Relaxed surfaces of NbS (I41md)

Miller indices refer to the conventional cell with roughly a = 3.3 Å, c = 11.3 Å. A slab's termination, or an adsorbate's site, needn't be the most stable one. Unless it was free, the lattice is the bulk crystal's, which may come from another functional.

A (1 1 10) slab (22 Nb and 22 S atoms), relaxed in r2SCAN+rVV10 with the first 20 atoms held:
44
Lattice="4.6906 0 0 0 13.0111 0 0 0 27.7776" pbc="T T F"
S 3.518 0.107 11.455
S 0 6.613 11.455
Nb 1.173 0.494 12.258
Nb 2.345 6.999 12.258
S 2.345 4.499 12.471
S 1.173 11.005 12.471
Nb 0 4.885 13.274
Nb 3.518 11.391 13.274
S 0 2.385 13.487
S 3.518 8.891 13.487
Nb 2.345 2.772 14.291
Nb 1.173 9.277 14.291
S 2.345 0.272 14.503
S 1.173 6.777 14.503
Nb 0 0.658 15.307
Nb 3.518 7.164 15.307
S 3.518 4.664 15.519
S 0 11.169 15.519
Nb 1.173 5.05 16.323
Nb 2.345 11.556 16.323
S 0.062 1.997 7.44
S 2.409 12.777 8.327
Nb 2.425 2.303 8.436
Nb 0.033 0.311 9.267
S 3.414 4.395 9.323
S 0.018 10.756 9.328
S 2.346 8.652 10.292
Nb 2.374 11.207 10.314
Nb 1.11 4.585 10.357
S 1.139 2.19 10.465
Nb 3.478 2.614 11.191
Nb 0.002 9.156 11.309
S 2.327 9.05 16.491
Nb 2.526 2.651 16.869
Nb 4.652 9.265 17.15
S 0.215 2.205 17.422
S 4.677 6.648 17.886
Nb 2.304 7.358 18.142
Nb 4.688 11.756 18.229
S 2.364 12.726 18.539
Nb 2.304 10.264 19.149
Nb 0.03 8.638 19.728
S 2.386 8.114 20.536
S 0.254 10.941 20.576

A (1 1 10) slab (32 Nb and 32 S atoms), relaxed in r2SCAN+rVV10 with the first 20 atoms held:
64
Lattice="4.6906 0 0 0 13.0111 0 0 0 32.8584" pbc="T T F"
Nb 2.345 2.772 14.291
Nb 1.173 9.277 14.291
S 2.345 0.272 14.503
S 1.173 6.777 14.503
Nb 0 0.658 15.307
Nb 3.518 7.164 15.307
S 3.518 4.664 15.519
S 0 11.169 15.519
Nb 1.173 5.05 16.323
Nb 2.345 11.556 16.323
S 1.173 2.55 16.536
S 2.345 9.056 16.536
Nb 3.518 2.936 17.339
Nb 0 9.442 17.339
S 3.518 0.436 17.552
S 0 6.942 17.552
Nb 1.173 0.823 18.355
Nb 2.345 7.328 18.355
S 2.345 4.828 18.568
S 1.173 11.334 18.568
S 0.052 1.979 7.452
S 2.399 12.767 8.323
Nb 2.407 2.287 8.447
Nb 0.023 0.292 9.274
S 3.423 4.359 9.321
S 0.013 10.741 9.319
Nb 1.127 4.544 10.346
S 2.35 8.639 10.293
Nb 2.36 11.2 10.305
S 1.134 2.15 10.481
Nb 3.47 2.612 11.22
S 0.023 6.584 11.324
Nb 0.008 9.137 11.291
S 3.514 0.08 11.454
Nb 1.169 0.468 12.289
Nb 2.327 7.017 12.295
S 2.344 4.529 12.459
S 1.171 10.975 12.456
Nb 0.009 4.905 13.277
Nb 3.509 11.375 13.281
S 4.68 2.391 13.483
S 3.525 8.883 13.465
Nb 4.671 5.197 19.339
Nb 3.508 11.702 19.313
S 4.677 2.755 19.6
S 3.547 9.129 19.593
Nb 2.319 2.996 20.324
Nb 1.221 9.513 20.344
S 2.36 0.594 20.592
S 1.019 6.583 21.249
Nb 0.035 0.901 21.292
Nb 3.443 7.418 21.269
S 4.657 11.415 21.49
Nb 0.019 4.409 21.885
Nb 2.285 11.677 22.177
S 2.354 3.915 22.628
S 2.323 9.028 22.831
Nb 2.352 1.276 23.233
Nb 4.643 9.764 23.157
S 0.019 2.111 23.51
Nb 4.62 12.673 24.123
Nb 2.352 11.056 24.725
S 0.019 10.545 25.535
S 2.62 0.364 25.556

A (101) slab (10 Nb and 10 S atoms), relaxed in r2SCAN+rVV10 with the first 9 atoms held:
20
Lattice="3.3167 0 0 -1.6584 5.8764 0 0 0 29.8941" pbc="T T F"
Nb 1.658 4.005 11.619
Nb 1.658 0.833 12.414
S 0 2.681 12.958
S 1.658 5.386 13.754
Nb 1.658 3.069 14.801
Nb 0 5.773 15.596
S 0 1.745 16.14
S 1.658 4.45 16.936
Nb 1.658 2.133 17.983
S 0 1.266 7.465
Nb 1.658 4.992 8.616
Nb 1.658 1.75 9.267
S 0 3.613 9.703
S 0 0.435 10.594
Nb 0 4.816 18.788
S 0 0.792 19.341
S 1.658 3.456 20.141
Nb 1.658 1.165 21.163
Nb 0 3.965 21.78
S 1.658 5.74 22.599

A (1 1 10) slab (22 Nb and 22 S atoms), relaxed in r2SCAN+rVV10 with the first 16 atoms held:
44
Lattice="4.6906 0 0 0 13.0111 0 0 0 25.7452" pbc="T T F"
Nb 3.518 2.607 11.242
Nb 0 9.113 11.242
S 3.518 0.107 11.455
S 0 6.613 11.455
Nb 1.173 0.494 12.258
Nb 2.345 6.999 12.258
S 2.345 4.499 12.471
S 1.173 11.005 12.471
Nb 0 4.885 13.274
Nb 3.518 11.391 13.274
S 0 2.385 13.487
S 3.518 8.891 13.487
Nb 2.345 2.772 14.291
Nb 1.173 9.277 14.291
S 2.345 0.272 14.503
S 1.173 6.777 14.503
S 0.06 1.995 7.39
S 3.458 8.5 7.39
S 1.115 6.284 8.279
S 2.402 12.79 8.279
Nb 2.425 2.284 8.369
Nb 1.093 8.79 8.369
Nb 0.028 0.349 9.243
Nb 3.49 6.855 9.243
S 3.483 4.304 9.326
S 0.035 10.81 9.326
Nb 1.186 4.707 10.279
Nb 2.332 11.213 10.279
S 1.176 2.215 10.44
S 2.342 8.72 10.44
Nb 4.679 0.538 15.229
Nb 3.53 7.043 15.229
S 3.541 4.502 15.679
S 4.668 11.008 15.679
Nb 1.205 4.999 16.144
Nb 2.313 11.504 16.144
Nb 2.282 1.154 16.944
Nb 1.236 7.659 16.944
S 4.635 1.781 17.498
S 3.574 8.287 17.498
Nb 3.54 5.867 17.8
Nb 4.668 12.373 17.8
S 1.191 5.593 18.595
S 2.327 12.098 18.595

A (213) slab (16 Nb and 16 S atoms), relaxed in r2SCAN+rVV10 with the first 12 atoms held:
32
Lattice="6.1059 0 0 0.9008 7.3615 0 0 0 25.4728" pbc="T T F"
Nb 4.305 3.209 10.822
Nb 1.252 4.33 11.167
S 3.481 5.551 11.184
S 6.534 6.672 11.529
Nb 3.404 0.331 12.201
Nb 0.351 1.451 12.546
S 2.581 2.673 12.564
S 5.634 3.794 12.909
Nb 3.404 4.814 13.581
Nb 6.457 5.934 13.926
S 2.581 7.156 13.944
S 4.733 0.915 14.289
S 1.25 0.799 7.41
Nb 5.254 1.645 8.306
S 4.367 3.963 8.356
Nb 2.202 2.754 8.647
S 1.286 5.125 8.728
Nb 5.247 6.068 9.557
S 3.493 0.997 9.765
Nb 2.153 7.232 9.792
S 0.427 2.212 10.189
Nb 2.509 1.934 15.005
Nb 5.525 3.046 15.326
S 1.652 4.27 15.269
S 4.695 5.449 15.607
Nb 2.467 6.372 16.355
Nb 4.685 0.104 16.621
S 0.812 1.382 16.852
S 3.817 2.409 17.309
Nb 1.647 3.678 17.519
Nb 4.648 4.679 17.767
S 6.758 5.846 18.207

A (314) slab (22 Nb and 22 S atoms), relaxed in r2SCAN+rVV10 with the first 17 atoms held:
44
Lattice="6.1059 0 0 1.8016 10.3325 0 0 0 26.0845" pbc="T T F"
Nb 4.305 2.443 11.141
S 7.435 8.818 11.322
Nb 1.252 3.508 11.633
S 3.481 4.716 11.813
Nb 5.205 9.739 12.124
S 6.534 5.781 12.305
Nb 0.351 0.471 12.616
S 2.581 1.679 12.796
Nb 4.305 6.702 13.107
S 5.634 2.744 13.288
Nb 7.358 7.767 13.599
S 3.481 8.975 13.779
Nb 3.404 3.665 14.09
S 6.534 10.04 14.271
Nb 6.457 4.73 14.582
S 2.581 5.938 14.762
Nb 2.503 0.628 15.073
S 1.259 0.525 7.423
Nb 5.261 1.24 8.419
S 2.136 7.678 8.414
S 4.349 3.518 8.8
Nb 2.19 2.288 8.923
S 1.277 4.606 9.326
Nb 6.173 8.56 9.343
Nb 3.049 9.635 9.677
S 3.489 0.422 9.822
Nb 5.237 5.433 10.269
S 0.417 1.542 10.379
Nb 2.153 6.526 10.667
S 4.393 7.7 10.729
S 5.611 7.037 15.258
Nb 5.516 1.689 15.592
S 1.651 2.9 15.682
Nb 3.41 7.902 16.071
S 4.678 4.029 16.188
Nb 6.475 8.949 16.487
S 2.616 10.172 16.853
Nb 2.43 4.87 17.015
Nb 5.638 5.89 17.365
S 3.8 0.784 17.471
Nb 1.634 2.01 17.827
S 1.684 7.195 17.788
Nb 4.668 2.956 18.215
S 6.768 4.079 18.805

A (102) slab (16 Nb and 16 S atoms), relaxed in r2SCAN+rVV10 with the first 12 atoms held:
32
Lattice="3.3167 0 0 0 13.0816 0 0 0 26.2147" pbc="T T F"
S 0 0.727 11.678
S 0 10.538 11.678
Nb 0 4.766 12.13
Nb 0 8.036 12.13
S 1.658 3.157 13.107
S 1.658 6.427 13.107
Nb 1.658 0.655 13.559
Nb 1.658 10.466 13.559
S 0 8.857 14.537
S 0 12.127 14.537
Nb 0 3.084 14.989
Nb 0 6.355 14.989
S 1.658 6.362 7.429
Nb 1.658 0.727 8.135
Nb 1.658 3.98 8.054
S 0 12.022 8.637
S 0 2.386 8.761
Nb 0 6.417 9.303
Nb 0 9.723 9.434
S 1.658 8.117 10.182
S 1.658 4.819 10.266
Nb 1.658 2.353 10.692
Nb 1.658 12.183 10.679
S 1.658 4.738 15.885
S 1.658 1.425 15.979
Nb 1.658 8.801 16.4
Nb 1.658 12.048 16.39
S 0 7.191 17.412
S 0 10.531 17.499
Nb 0 4.489 17.61
Nb 0 1.52 17.698
S 1.658 3.042 18.894

A (305) slab (22 Nb and 22 S atoms), relaxed in r2SCAN+rVV10 with the first 19 atoms held:
44
Lattice="3.3167 0 0 -1.6584 18.8358 0 0 0 26.4441" pbc="T T F"
S 0 14.386 11.113
Nb 0 18.447 11.257
S 0 11.125 11.361
Nb 0 8.664 12.001
S 0 1.342 12.105
Nb 0 5.403 12.25
S 1.658 16.916 12.353
Nb 1.658 14.456 12.994
S 1.658 7.134 13.098
Nb 1.658 11.195 13.242
S 1.658 3.873 13.346
Nb 1.658 1.412 13.987
S 0 12.925 14.091
Nb 0 16.987 14.235
S 0 9.664 14.339
Nb 0 7.204 14.979
S 1.658 18.717 15.083
Nb 0 3.943 15.228
S 1.658 15.456 15.332
S 1.658 6.624 7.438
Nb 1.658 4.297 8.242
S 0 12.468 8.446
Nb 1.658 1.052 8.594
S 0 2.762 9.071
Nb 0 10.142 9.201
S 1.658 18.141 9.216
Nb 0 6.826 9.302
S 1.658 8.593 10.045
Nb 1.658 15.911 10.19
Nb 1.658 12.648 10.302
S 1.658 5.309 10.381
Nb 1.658 2.881 10.999
S 1.658 5.659 15.994
Nb 1.658 13.024 15.975
Nb 1.658 9.758 16.207
S 1.658 2.348 16.337
Nb 0 18.744 16.926
Nb 0 15.633 17.051
S 0 11.581 17.169
S 0 8.225 17.33
Nb 0 5.539 17.734
Nb 0 2.586 18.043
S 1.658 17.241 18.152
S 1.658 4.191 19.122

A (307) slab (24 Nb and 24 S atoms), relaxed in r2SCAN+rVV10 with the first 20 atoms held:
48
Lattice="3.3167 0 0 -1.6584 20.5132 0 0 0 25.8973" pbc="T T F"
Nb 1.658 13.497 11.036
S 1.658 19.287 10.987
S 0 2.036 11.215
Nb 1.658 16.76 11.264
Nb 0 6.034 11.948
S 0 11.824 11.899
S 0 15.086 12.127
Nb 0 9.296 12.175
S 1.658 4.36 12.81
Nb 0 19.084 12.859
S 1.658 7.623 13.038
Nb 1.658 1.833 13.087
S 1.658 17.41 13.722
Nb 1.658 11.62 13.771
S 0 0.159 13.95
Nb 1.658 14.883 13.998
S 0 9.947 14.633
Nb 0 4.157 14.682
Nb 0 7.419 14.91
S 0 13.209 14.861
Nb 1.658 2.305 7.777
Nb 1.658 5.74 7.849
S 0 0.465 8.058
S 0 4.017 8.376
Nb 1.658 15.342 8.659
Nb 1.658 18.602 8.713
S 0 13.504 8.999
Nb 0 7.831 9.32
S 0 16.969 9.34
Nb 0 11.137 9.611
Nb 1.658 0.467 10.102
S 1.658 6.242 10.113
S 1.658 9.483 10.195
Nb 1.658 3.729 10.299
S 1.658 2.473 15.545
Nb 0 17.223 15.58
S 1.658 5.749 15.693
Nb 0 20.485 15.828
Nb 1.658 9.758 16.473
S 1.658 15.548 16.491
Nb 1.658 12.925 16.558
S 1.658 18.781 16.757
Nb 0 2.38 17.372
Nb 0 5.529 17.427
S 0 8.097 17.396
S 0 11.416 17.662
S 1.658 0.759 18.214
S 1.658 4.051 18.539

A (215) slab (18 Nb and 18 S atoms), relaxed in r2SCAN+rVV10 with the first 12 atoms held:
36
Lattice="7.4164 0 0 -3.7082 6.7478 0 0 0 25.1333" pbc="T T F"
Nb 3.708 6.43 11.108
S 2.225 0.835 11.237
Nb 2.967 3.26 11.417
S -2.225 4.413 11.547
Nb 4.45 0.498 12.347
S -0.742 1.65 12.477
Nb 0 4.075 12.657
S 2.225 5.228 12.786
Nb 1.483 1.313 13.586
S 3.708 2.465 13.716
Nb 4.45 4.89 13.896
S -0.742 6.043 14.026
S 0.119 5.244 7.445
S -0.69 1.924 7.648
Nb -2.066 3.941 7.803
Nb 4.481 0.853 7.943
S -2.986 6.063 8.608
Nb 2.243 4.836 8.772
Nb 1.437 1.618 9.036
S 3.565 2.782 8.962
Nb -0.755 5.633 9.858
S 5.194 0.027 10.019
Nb 5.875 2.498 10.074
S 0.747 3.615 10.299
Nb 5.905 2.132 14.824
S 0.735 3.295 14.905
S -0.032 0.108 15.163
Nb 1.459 5.703 15.183
Nb 2.902 2.996 16.048
Nb -1.546 6.617 16.255
S -2.26 4.177 16.4
S 4.382 1.003 16.645
Nb 0.015 3.73 17.079
Nb 6.709 0.629 17.312
S 2.157 4.973 17.551
S 1.384 1.718 17.829
